Relaxed structures from a DFT study of these cases:
- (dimethylamino)trimethylsilane adsorbed on amorphous Si3N4 with 4.3 F and 4.3 NH per nm²
- the reaction SiMe3(NMe2) → SiMe3* + NMe2* (opening one of the surface's Si-N bonds; SiMe3(NMe2) = (dimethylamino)trimethylsilane) on amorphous Si3N4 with 4.3 F and 4.3 NH per nm²
- the reaction N-H* + SiMe3(NMe2) → N-SiMe3* + HNMe2 (SiMe3(NMe2) = (dimethylamino)trimethylsilane) on amorphous Si3N4 with 4.3 F and 4.3 NH per nm²

They can include metastable forms and reference structures, such as a clean host or a free molecule. Learned potentials proposed many of the starting structures, and made any amorphous part.

A slab (C3F5H26N41Si32), relaxed in r2SCAN+rVV10 with the first 39 atoms held:
107
Lattice="10.7284 0 0 0.5929 10.8538 0 0 0 30" pbc="T T F"
H 2.188 4.547 6
H 5.754 2.33 6.18
H 10.494 4.26 6.169
H 3.997 7.335 6.398
H 6.981 8.052 6.418
H 3.483 2.948 6.589
H 6.258 10.457 6.727
H 5.228 4.858 6.786
Si 1.007 4.578 6.898
H 1.956 8.568 7.009
H 10.335 1.802 7.178
N 3.734 6.919 7.282
Si 5.192 1.868 7.478
N 3.711 2.662 7.536
N 8.811 6.255 7.483
H 2.967 10.382 7.474
N 5.474 0.144 7.553
H 8.732 0.884 7.606
H 11.187 8.916 7.608
N 0.959 6.191 7.706
Si 7.428 7.49 7.714
N 8.138 0.096 7.828
Si 4.791 5.75 7.882
Si 2.231 7.385 7.867
N 10.335 8.554 8.019
N 1.193 3.546 8.275
Si 10.277 6.88 8.401
N 3.258 10.443 8.433
Si 10.619 2.415 8.501
N 6.178 6.616 8.522
Si 6.696 0.455 8.708
N 6.376 2.136 8.839
Si 2.89 3.427 8.774
Si 9.291 9.658 8.783
Si 8.696 4.95 8.914
N 7.897 8.588 8.904
N 9.094 3.269 8.985
N 3.942 4.813 9.137
N 2.371 7.853 9.543
Si 2.268 0.8 9.616
N 0.544 1.14 9.558
Si 3.48 9.263 9.638
Si 7.495 3.033 9.815
N 9.795 5.959 9.793
N 7.268 4.739 9.882
N 3.087 2.27 10.002
N 4.979 8.643 10.033
Si 6.639 8.917 10.037
Si 6.42 6.199 10.212
N 7.103 10.531 10.348
N 9.64 10.516 10.312
Si 3.922 5.099 10.827
N 3.427 10.568 10.809
Si 10.528 0.249 10.884
Si 1.949 7.075 11.111
N 7.06 7.579 11.068
N 5.007 6.294 11.239
N 2.293 5.342 11.28
N 7.785 2.449 11.419
Si 10.014 5.754 11.462
Si 8.426 10.33 11.517
Si 3.657 2.456 11.632
N 4.641 3.806 11.644
Si 4.681 7.945 11.638
N 0.967 9.665 11.584
N 10.494 4.109 11.834
N 11.092 7.058 11.753
N 3.022 7.999 12.146
N 4.747 1.269 12.223
Si 9.422 2.739 12.233
N 10.479 1.351 12.251
Si 1.428 4.241 12.34
Si 4.372 10.708 12.267
Si 10.638 8.578 12.446
N 8.953 8.864 12.383
Si 6.464 1.751 12.487
N 8.693 6.015 12.527
Si 7.92 7.511 12.507
N 2.205 2.705 12.563
H 4.986 4.094 12.553
N 5.268 9.272 12.622
Si 2.119 9.368 12.849
N 7.378 0.387 12.891
Si 1.267 1.397 13.206
N 2.923 10.842 13.314
H 8.657 5.429 13.351
H 5.497 9.118 13.596
F 6.309 2.779 13.692
F 8.98 3.033 13.734
F 1.414 4.922 13.784
F 7.037 7.567 13.839
H 7.976 10.757 13.775
N 0.861 8.793 13.879
F 0.794 1.774 14.667
H 10.423 6.085 15.109
H 2.75 6.655 15.214
H 9.26 7.379 15.473
Si 0.865 8.23 15.527
C 10.239 6.963 15.731
H 3.333 8.248 15.727
C 2.548 7.499 15.876
H 10.313 10.14 16.449
H 1.312 10.462 16.496
C 0.559 9.687 16.649
H 10.178 6.625 16.769
H 2.63 7.149 16.907
H 0.582 9.396 17.703
